Relaxed structures from a DFT study of these cases:
- Cu in place of one Si atom in the top plane of the Si-terminated IrSi(011) surface; axes b < a < c
- Cu in place of one Si atom 1.5 Å below the Si-terminated IrSi(011) surface; axes b < a < c
- Cu in place of one Si atom 2.7 Å below the Si-terminated IrSi(011) surface; axes b < a < c
- Cu in place of one Si atom 4.5 Å below the Si-terminated IrSi(011) surface; axes b < a < c

They can include metastable forms, forms that only their symmetry keeps from distorting, and reference structures, such as a clean host or a free molecule. Many lattices were held, and may come from another functional. Learned potentials proposed many of the starting structures, and made any amorphous part.

A slab (1 Cu, 32 Ir and 31 Si atoms), relaxed in rev-vdW-DF2 with the first 20 atoms held:
64
Lattice="9.0045 0 0 -2.1388 8.7468 0 0 0 24.1" pbc="T T F"
Si 1.628 0.965 5.5
Si 7.384 2.563 5.5
Si 5.061 5.339 5.5
Si 1.812 6.936 5.5
Ir 3.87 0.513 6.288
Ir 8.356 0.492 6.288
Ir 2.784 4.865 6.288
Ir 7.303 4.887 6.288
Ir 0.675 2.987 6.55
Ir 5.194 3.008 6.55
Ir -0.377 7.381 6.55
Ir 4.108 7.36 6.55
Si 6.166 0.937 7.338
Si 2.918 2.535 7.338
Si 0.594 5.311 7.338
Si 6.351 6.908 7.338
Si 2.835 0.018 8.418
Si 8.591 1.615 8.418
Si 6.268 4.391 8.418
Si 3.02 5.989 8.418
Ir -0.475 3.929 9.245
Ir 3.999 3.91 9.24
Ir -1.575 8.285 9.245
Ir 2.963 8.304 9.234
Ir 6.416 2.068 9.442
Ir 1.883 2.024 9.47
Ir 0.854 6.435 9.475
Ir 5.32 6.406 9.484
Si 4.153 1.589 10.195
Si 1.787 4.334 10.243
Si -1.416 5.968 10.211
Si 5.225 8.741 10.257
Si 0.721 0.724 11.342
Si 7.428 3.484 11.342
Si 4.149 5.128 11.326
Si 1.854 7.88 11.335
Ir 5.125 3.038 12.043
Ir -0.44 7.402 12.1
Ir 3.02 1.159 12.245
Ir 0.645 3.032 12.183
Ir 4.071 7.431 12.165
Ir 7.538 1.178 12.339
Ir 6.441 5.532 12.254
Ir 1.947 5.566 12.305
Si 2.94 3.473 13.071
Si -0.333 5.06 13.147
Si 6.384 7.852 13.113
Si 5.246 0.746 13.171
Si 5.436 4.13 14.217
Si -0.094 8.521 14.242
Si 3.018 6.855 14.304
Si -0.33 2.579 14.444
Ir 2.001 2.063 14.83
Ir 0.716 6.386 14.885
Ir 5.37 6.505 14.879
Ir 6.362 2.001 15.011
Ir 3.262 4.568 15.095
Ir 8.83 0.235 15.168
Ir 7.569 4.572 15.173
Ir 4.265 0.155 15.265
Si 4.389 8.46 15.795
Si 4.151 2.524 15.85
Si -1.392 6.891 15.85
Cu 0.929 4.083 16.039

A slab (1 Cu, 32 Ir and 31 Si atoms), relaxed in rev-vdW-DF2 with the first 20 atoms held:
64
Lattice="9.0045 0 0 -2.1388 8.7468 0 0 0 24.1" pbc="T T F"
Si 1.628 0.965 5.5
Si 7.384 2.563 5.5
Si 5.061 5.339 5.5
Si 1.812 6.936 5.5
Ir 3.87 0.513 6.288
Ir 8.356 0.492 6.288
Ir 2.784 4.865 6.288
Ir 7.303 4.887 6.288
Ir 0.675 2.987 6.55
Ir 5.194 3.008 6.55
Ir -0.377 7.381 6.55
Ir 4.108 7.36 6.55
Si 6.166 0.937 7.338
Si 2.918 2.535 7.338
Si 0.594 5.311 7.338
Si 6.351 6.908 7.338
Si 2.835 0.018 8.418
Si 8.591 1.615 8.418
Si 6.268 4.391 8.418
Si 3.02 5.989 8.418
Ir 4.001 3.909 9.239
Ir 2.954 8.313 9.242
Ir -0.479 3.934 9.251
Ir -1.573 8.275 9.25
Ir 0.842 6.439 9.426
Ir 1.887 2.03 9.47
Ir 6.418 2.069 9.46
Ir 5.309 6.399 9.45
Si 4.158 1.606 10.217
Si 1.807 4.364 10.24
Si -1.449 5.945 10.216
Si 5.231 8.715 10.227
Si 1.837 7.842 11.341
Si 0.724 0.727 11.358
Si 7.409 3.485 11.356
Si 4.188 5.064 11.354
Ir -0.459 7.343 11.957
Ir 0.642 3.052 12.1
Ir 4.071 7.411 12.09
Ir 2.999 1.145 12.229
Ir 5.146 3.004 12.157
Ir 7.534 1.147 12.295
Ir 1.998 5.52 12.335
Ir 6.455 5.512 12.329
Si 5.223 0.657 13.185
Si 2.935 3.417 13.223
Si -0.262 5.116 13.174
Si 6.416 7.842 13.189
Cu 0.071 8.413 14.201
Si -0.219 2.396 14.259
Si 5.603 4.08 14.306
Si 3.277 6.738 14.279
Ir 6.505 1.907 14.948
Ir 2.066 2.035 15.119
Ir 1.043 6.203 15.061
Ir 5.575 6.386 15.077
Ir 8.941 0.175 15.269
Ir 7.85 4.438 15.252
Ir 3.429 4.503 15.282
Ir 2.333 8.723 15.348
Si -1.129 6.859 15.699
Si 4.338 2.368 15.809
Si 1.091 3.994 15.882
Si 4.573 8.385 15.868

A slab (1 Cu, 32 Ir and 31 Si atoms), relaxed in rev-vdW-DF2 with the first 20 atoms held:
64
Lattice="9.0045 0 0 -2.1388 8.7468 0 0 0 24.1" pbc="T T F"
Si 1.628 0.965 5.5
Si 7.384 2.563 5.5
Si 5.061 5.339 5.5
Si 1.812 6.936 5.5
Ir 3.87 0.513 6.288
Ir 8.356 0.492 6.288
Ir 2.784 4.865 6.288
Ir 7.303 4.887 6.288
Ir 0.675 2.987 6.55
Ir 5.194 3.008 6.55
Ir -0.377 7.381 6.55
Ir 4.108 7.36 6.55
Si 6.166 0.937 7.338
Si 2.918 2.535 7.338
Si 0.594 5.311 7.338
Si 6.351 6.908 7.338
Si 2.835 0.018 8.418
Si 8.591 1.615 8.418
Si 6.268 4.391 8.418
Si 3.02 5.989 8.418
Ir -0.479 3.936 9.235
Ir 2.952 8.315 9.246
Ir 4.008 3.899 9.274
Ir -1.563 8.264 9.262
Ir 6.408 2.066 9.438
Ir 5.305 6.398 9.449
Ir 1.877 2.026 9.453
Ir 0.85 6.429 9.474
Si 4.129 1.599 10.234
Si 1.818 4.331 10.235
Si -1.448 5.96 10.226
Si 5.241 8.729 10.226
Si 0.766 0.747 11.345
Si 7.369 3.473 11.314
Si 1.813 7.877 11.326
Si 4.129 5.059 11.402
Ir 0.582 3.104 12
Ir 5.163 2.983 12.092
Ir -0.487 7.393 12.11
Ir 4.082 7.424 12.063
Ir 1.922 5.645 12.229
Ir 3.052 1.096 12.323
Ir 7.58 1.137 12.311
Ir 6.439 5.499 12.308
Si 5.312 0.696 13.132
Si -0.297 5.067 13.129
Cu 2.877 3.467 13.237
Si 6.346 7.81 13.181
Si -0.202 2.429 14.236
Si 5.468 4.108 14.283
Si 3.159 6.745 14.253
Si -0.039 8.498 14.282
Ir 6.472 1.956 14.933
Ir 0.88 6.311 14.919
Ir 5.465 6.402 15.055
Ir 4.348 0.102 15.18
Ir 8.893 0.168 15.245
Ir 2.008 2.008 15.202
Ir 7.764 4.467 15.193
Ir 3.315 4.584 15.434
Si 4.284 2.455 15.775
Si 1.016 4.05 15.807
Si -1.283 6.817 15.807
Si 4.445 8.42 15.784

A slab (1 Cu, 32 Ir and 31 Si atoms), relaxed in rev-vdW-DF2 with the first 20 atoms held:
64
Lattice="9.0045 0 0 -2.1388 8.7468 0 0 0 24.1" pbc="T T F"
Si 1.628 0.965 5.5
Si 7.384 2.563 5.5
Si 5.061 5.339 5.5
Si 1.812 6.936 5.5
Ir 3.87 0.513 6.288
Ir 8.356 0.492 6.288
Ir 2.784 4.865 6.288
Ir 7.303 4.887 6.288
Ir 0.675 2.987 6.55
Ir 5.194 3.008 6.55
Ir -0.377 7.381 6.55
Ir 4.108 7.36 6.55
Si 6.166 0.937 7.338
Si 2.918 2.535 7.338
Si 0.594 5.311 7.338
Si 6.351 6.908 7.338
Si 2.835 0.018 8.418
Si 8.591 1.615 8.418
Si 6.268 4.391 8.418
Si 3.02 5.989 8.418
Ir -1.585 8.23 9.144
Ir 3.985 3.901 9.249
Ir -0.473 3.928 9.275
Ir 2.967 8.311 9.266
Ir 1.844 2.023 9.357
Ir 6.403 2.055 9.47
Ir 0.853 6.435 9.455
Ir 5.287 6.404 9.476
Si 4.076 1.585 10.211
Si 1.77 4.315 10.234
Si -1.424 5.992 10.188
Si 7.433 0.006 10.265
Cu 0.631 0.835 11.302
Si 7.317 3.533 11.317
Si 4.081 5.193 11.308
Si 1.789 7.902 11.314
Ir 5.012 3.099 11.99
Ir -0.481 7.381 12.015
Ir 4.028 7.502 12.117
Ir 0.528 3.194 12.164
Ir 6.357 5.573 12.209
Ir 3.008 1.128 12.314
Ir 7.371 1.299 12.346
Ir 1.918 5.622 12.29
Si 6.356 7.931 12.978
Si 2.851 3.478 13.055
Si 5.195 0.816 13.195
Si -0.402 5.2 13.16
Si 5.384 4.125 14.197
Si -0.192 8.525 14.192
Si -0.492 2.51 14.273
Si 2.958 6.887 14.261
Ir 1.847 2.123 14.85
Ir 5.297 6.498 14.785
Ir 0.713 6.39 15.036
Ir 8.71 0.228 15.076
Ir 6.285 2.018 15.112
Ir 3.147 4.605 15.101
Ir 4.161 0.169 15.225
Ir 7.578 4.557 15.221
Si -1.492 6.92 15.748
Si 4.076 2.543 15.777
Si 0.859 4.105 15.77
Si 4.298 8.447 15.784
